Relaxed crystal structures

KAlPo2 (I4/mcm), relaxed in r2SCAN+rVV10:
{"group": "I4/mcm", "cell": {"a": 8.757, "c": 7.111}, "sites": [["K", "4a", 0, 0, 0.25], ["Al", "4b", 0, 0.5, 0.25], ["Po", "8h", 0.1693, 0.6693, 0]]}

LiInTe2 (I222), relaxed in r2SCAN+rVV10:
{"group": "I222", "cell": {"a": 5.063, "b": 14.08, "c": 7.052}, "sites": [["Li", "4g", 0, 0.2401, 0], ["In", "2a", 0, 0, 0], ["In", "2c", 0, 0, 0.5], ["Te", "8k", 0.2816, 0.1188, 0.2479]]}

CsInPo2 (C2/c), relaxed in r2SCAN+rVV10:
{"group": "C2/c", "cell": {"a": 8.526, "b": 13.136, "c": 7.191, "beta": 117.55}, "sites": [["Cs", "4e", 0, 0.3725, 0.25], ["In", "4e", 0, 0.9966, 0.25], ["Po", "8f", 0.2072, 0.1266, 0.1199]]}
